Relaxed structures: P213 CoSi(110) on C2/m Hf2Te(100)

4 cells of CoSi(110) on 3 of Hf2Te(100), with [1-1-2] along [011]; the film is strained by +4.5% and −0.7% in the plane and −1.1% along its normal. The learned potential PET-MAD placed the film on the substrate, for up to three pairs of terminations. DFT then relaxed up to 6 Å on each side of the interface, with the rest of the substrate held and the rest of the film rigid, and the same atoms of each slab alone.

The interface (64 Co, 48 Hf, 64 Si and 24 Te atoms), relaxed in r2SCAN+rVV10:
200
Lattice="3.7347 10.0355 0 -11.2041 0 0 0 0 40.32" pbc="T T F"
Te -9.337 2.019 7.074
Te -5.603 2.019 7.074
Te -1.868 2.019 7.074
Hf -7.472 4.261 7.201
Hf -3.737 4.261 7.201
Hf -0.003 4.261 7.201
Hf -5.603 6.556 7.438
Hf -1.869 6.556 7.438
Hf 1.866 6.556 7.438
Te -7.472 8.783 7.836
Te -3.737 8.783 7.836
Te -0.002 8.783 7.836
Hf -7.47 1.325 9.175
Hf -3.735 1.325 9.175
Hf 0 1.325 9.175
Hf -9.337 3.905 9.569
Hf -5.602 3.905 9.569
Hf -1.868 3.905 9.569
Hf -7.47 6.231 9.71
Hf -3.735 6.231 9.71
Hf 0 6.231 9.71
Hf -5.603 8.796 10.072
Hf -1.868 8.796 10.072
Hf 1.866 8.796 10.072
Te -9.337 1.369 11.412
Te -5.602 1.369 11.412
Te -1.867 1.369 11.412
Hf -7.469 3.506 12.067
Hf -3.735 3.506 12.067
Hf 0 3.506 12.067
Hf -5.602 5.855 12.091
Hf -1.867 5.855 12.091
Hf 1.867 5.855 12.091
Te -7.469 8.115 12.176
Te -3.735 8.115 12.176
Te 0 8.115 12.176
Te -7.469 2.033 14.673
Te -3.735 2.033 14.673
Te 0 2.033 14.673
Hf -9.337 4.293 14.758
Hf -5.602 4.293 14.758
Hf -1.867 4.293 14.758
Hf -7.469 6.642 14.782
Hf -3.735 6.642 14.782
Hf 0 6.642 14.782
Te -5.567 8.795 15.37
Te -1.884 8.788 15.359
Te 1.855 8.803 15.389
Hf -9.292 1.314 16.746
Hf -1.828 1.33 16.741
Hf -5.678 1.296 16.771
Hf -5.572 6.202 17.176
Hf 1.876 6.218 17.179
Hf -7.472 3.843 17.259
Hf -3.782 3.838 17.302
Hf 0.055 3.864 17.253
Hf -1.873 6.166 17.259
Hf -7.427 8.815 17.528
Hf -0.078 8.745 17.559
Hf -3.687 8.765 17.601
Te -3.759 1.219 18.832
Te 0.054 1.302 18.923
Te -7.498 1.28 19.021
Te 1.925 8.129 19.512
Te -5.616 8.054 19.553
Hf -7.427 5.779 19.653
Hf 0.1 5.866 19.725
Hf -1.867 3.286 19.757
Hf -3.786 5.777 19.831
Te -1.855 8.021 19.751
Hf -5.619 3.274 19.93
Hf -9.335 3.355 20.051
Si -4.04 1.948 21.65
Si -0.346 4.262 21.691
Si -4.124 9.599 21.712
Si -8.024 7.055 21.786
Si -7.212 4.26 21.976
Si 0.271 1.825 22.147
Co 1.862 5.179 22.076
Co -5.602 7.742 22.093
Co -5.604 0.21 22.203
Co -1.909 2.656 22.25
Si -3.46 6.88 22.27
Si 0.298 9.43 22.262
Co -5.108 5.176 22.628
Co -8.848 2.688 22.721
Co -1.295 7.711 22.74
Co -1.323 0.163 22.814
Co -5.848 2.695 22.924
Co -2.117 5.157 22.909
Co -9.573 0.195 23.01
Co 1.54 7.701 23.082
Si -3.681 3.568 23.523
Si 0.077 6.035 23.497
Si -7.37 1.074 23.561
Si -7.338 8.578 23.561
Co -7.39 6.228 23.72
Co -3.61 8.74 23.711
Co -3.634 1.247 23.751
Co 0.099 3.738 23.765
Si -8.897 4.431 24.211
Si -5.2 6.915 24.2
Si -1.417 1.88 24.299
Si -1.44 9.437 24.252
Si -6.089 4.418 24.543
Si -9.811 1.911 24.609
Si -2.323 6.918 24.59
Si 1.383 9.43 24.641
Co -3.787 5.185 25.128
Co -0.024 0.168 25.194
Si -5.283 1.938 25.175
Co -7.507 2.686 25.154
Si -1.555 4.434 25.176
Si 2.184 6.938 25.2
Co -0.071 7.676 25.188
Si -5.263 9.453 25.176
Co -6.838 0.161 25.808
Co -3.103 2.673 25.817
Co 0.626 5.173 25.817
Co -6.835 7.683 25.799
Co -4.019 7.687 26.048
Co -4.019 0.18 26.072
Co -0.267 2.689 26.086
Co -7.745 5.185 26.064
Si -1.772 0.991 26.698
Co -9.221 1.228 26.707
Si -9.234 3.505 26.677
Co -5.496 3.739 26.686
Si -5.506 6.008 26.67
Co -1.762 6.238 26.699
Si -1.782 8.517 26.685
Co 1.975 8.749 26.719
Si -7.036 1.923 27.284
Si -3.301 4.432 27.284
Si 0.434 6.941 27.284
Si -7.035 9.45 27.284
Si -4.221 1.931 27.667
Si -0.486 4.44 27.667
Si -7.956 6.949 27.667
Si -4.221 9.457 27.667
Co -5.629 0.171 28.219
Si 0.333 1.927 28.23
Co -1.895 2.68 28.219
Si -7.136 4.436 28.23
Co 1.84 5.189 28.219
Si -3.402 6.945 28.23
Co -5.629 7.698 28.219
Si 0.333 9.454 28.23
Co -1.24 0.16 28.843
Co -8.709 2.669 28.843
Co -4.974 5.178 28.843
Co -1.24 7.687 28.843
Co -9.62 0.173 29.09
Co -5.885 2.682 29.09
Co -2.151 5.19 29.09
Co 1.584 7.699 29.09
Si -7.355 0.984 29.748
Co -3.632 1.245 29.741
Si -3.62 3.493 29.748
Co 0.103 3.754 29.741
Si 0.114 6.002 29.748
Co -7.367 6.263 29.741
Si -7.355 8.511 29.748
Co -3.632 8.772 29.741
Si -1.444 1.945 30.328
Si -8.914 4.454 30.328
Si -5.179 6.963 30.328
Si -1.445 9.471 30.328
Si -9.819 1.924 30.69
Si -6.084 4.433 30.69
Si -2.35 6.942 30.69
Si 1.385 9.451 30.69
Co -0.031 0.171 31.185
Co -7.5 2.68 31.185
Co -3.766 5.189 31.185
Co -0.031 7.698 31.185
Si -5.23 1.905 31.42
Si -1.495 4.414 31.42
Si 2.24 6.923 31.42
Si -5.23 9.432 31.42
Co -6.828 0.198 31.928
Co -3.094 2.707 31.928
Co 0.641 5.216 31.928
Co -6.828 7.725 31.928
Co -4.007 0.107 32.094
Co -0.273 2.616 32.094
Co -7.742 5.125 32.094
Co -4.007 7.634 32.094
Si -1.817 0.992 32.731
Co -9.215 1.251 32.74
Si -9.287 3.501 32.731
Co -5.48 3.76 32.74
Si -5.552 6.01 32.731
Co -1.746 6.269 32.74
Si -1.817 8.518 32.731
Co 1.989 8.778 32.74
Si -7.069 2.081 33.295
Si -3.335 4.59 33.295
Si 0.4 7.099 33.295
Si -7.069 9.608 33.295

The strained slab of P213 CoSi(110) alone (64 Co and 64 Si atoms), relaxed in r2SCAN+rVV10:
128
Lattice="3.7347 10.0355 0 -11.2041 0 0 0 0 25.6" pbc="T T F"
Si -4.074 1.841 6.942
Si -0.339 4.35 6.942
Si -7.809 6.859 6.942
Si -4.074 9.367 6.942
Co -5.6 0.154 7.53
Si 0.297 1.841 7.504
Co -1.866 2.663 7.53
Si -7.173 4.35 7.504
Co 1.869 5.172 7.53
Si -3.438 6.859 7.504
Co -5.6 7.681 7.53
Si 0.297 9.368 7.504
Co -1.331 0.179 8.131
Co -8.801 2.688 8.131
Co -5.066 5.197 8.131
Co -1.331 7.706 8.131
Co -9.556 0.152 8.297
Co -5.821 2.661 8.297
Co -2.086 5.17 8.297
Co 1.648 7.679 8.297
Si -7.37 1.036 8.792
Si -3.635 3.545 8.792
Si 0.1 6.054 8.792
Si -7.37 8.562 8.792
Co -3.617 1.228 9.082
Co 0.118 3.736 9.082
Co -7.352 6.245 9.082
Co -3.617 8.754 9.082
Si -1.42 1.908 9.579
Si -8.889 4.417 9.579
Si -5.155 6.926 9.579
Si -1.42 9.435 9.579
Si -9.798 1.887 9.932
Si -6.064 4.396 9.932
Si -2.329 6.905 9.932
Si 1.406 9.414 9.932
Co -0.011 0.147 10.509
Si -5.266 1.92 10.492
Co -7.48 2.656 10.509
Si -1.531 4.429 10.492
Co -3.745 5.165 10.509
Si 2.204 6.938 10.492
Co -0.011 7.674 10.509
Si -5.266 9.447 10.492
Co -6.827 0.136 11.15
Co -3.093 2.645 11.15
Co 0.642 5.154 11.15
Co -6.827 7.663 11.15
Co -3.99 0.162 11.401
Co -0.255 2.671 11.401
Co -7.725 5.18 11.401
Co -3.99 7.689 11.401
Si -1.747 0.98 12.014
Co -9.212 1.216 12.034
Si -9.217 3.489 12.014
Co -5.477 3.725 12.034
Si -5.482 5.998 12.014
Co -1.742 6.234 12.034
Si -1.747 8.507 12.014
Co 1.992 8.743 12.034
Si -7.019 1.908 12.618
Si -3.284 4.417 12.618
Si 0.451 6.926 12.618
Si -7.019 9.435 12.618
Si -4.204 1.916 13.001
Si -0.469 4.425 13.001
Si -7.939 6.934 13.001
Si -4.204 9.443 13.001
Co -5.612 0.157 13.553
Si 0.35 1.912 13.563
Co -1.878 2.666 13.553
Si -7.119 4.421 13.563
Co 1.857 5.175 13.553
Si -3.385 6.93 13.563
Co -5.612 7.684 13.553
Si 0.35 9.439 13.563
Co -1.223 0.146 14.176
Co -8.692 2.655 14.176
Co -4.958 5.164 14.176
Co -1.223 7.672 14.176
Co -9.603 0.158 14.424
Co -5.868 2.667 14.424
Co -2.134 5.176 14.424
Co 1.601 7.685 14.424
Si -7.338 0.969 15.081
Co -3.615 1.23 15.074
Si -3.603 3.478 15.081
Co 0.12 3.739 15.074
Si 0.131 5.987 15.081
Co -7.35 6.248 15.074
Si -7.338 8.496 15.081
Co -3.615 8.757 15.074
Si -1.427 1.93 15.662
Si -8.897 4.439 15.662
Si -5.162 6.948 15.662
Si -1.427 9.457 15.662
Si -9.802 1.91 16.024
Si -6.067 4.419 16.024
Si -2.333 6.928 16.024
Si 1.402 9.436 16.024
Co -0.014 0.157 16.519
Co -7.483 2.666 16.519
Co -3.749 5.175 16.519
Co -0.014 7.684 16.519
Si -5.213 1.89 16.753
Si -1.478 4.399 16.753
Si 2.257 6.908 16.753
Si -5.213 9.417 16.753
Co -6.811 0.184 17.261
Co -3.077 2.693 17.261
Co 0.658 5.202 17.261
Co -6.811 7.71 17.261
Co -3.99 0.093 17.428
Co -0.256 2.602 17.428
Co -7.725 5.111 17.428
Co -3.99 7.62 17.428
Si -1.8 0.977 18.065
Co -9.198 1.237 18.073
Si -9.27 3.486 18.065
Co -5.463 3.746 18.073
Si -5.535 5.995 18.065
Co -1.728 6.255 18.073
Si -1.8 8.504 18.065
Co 2.006 8.763 18.073
Si -7.052 2.066 18.628
Si -3.318 4.575 18.628
Si 0.417 7.084 18.628
Si -7.052 9.593 18.628
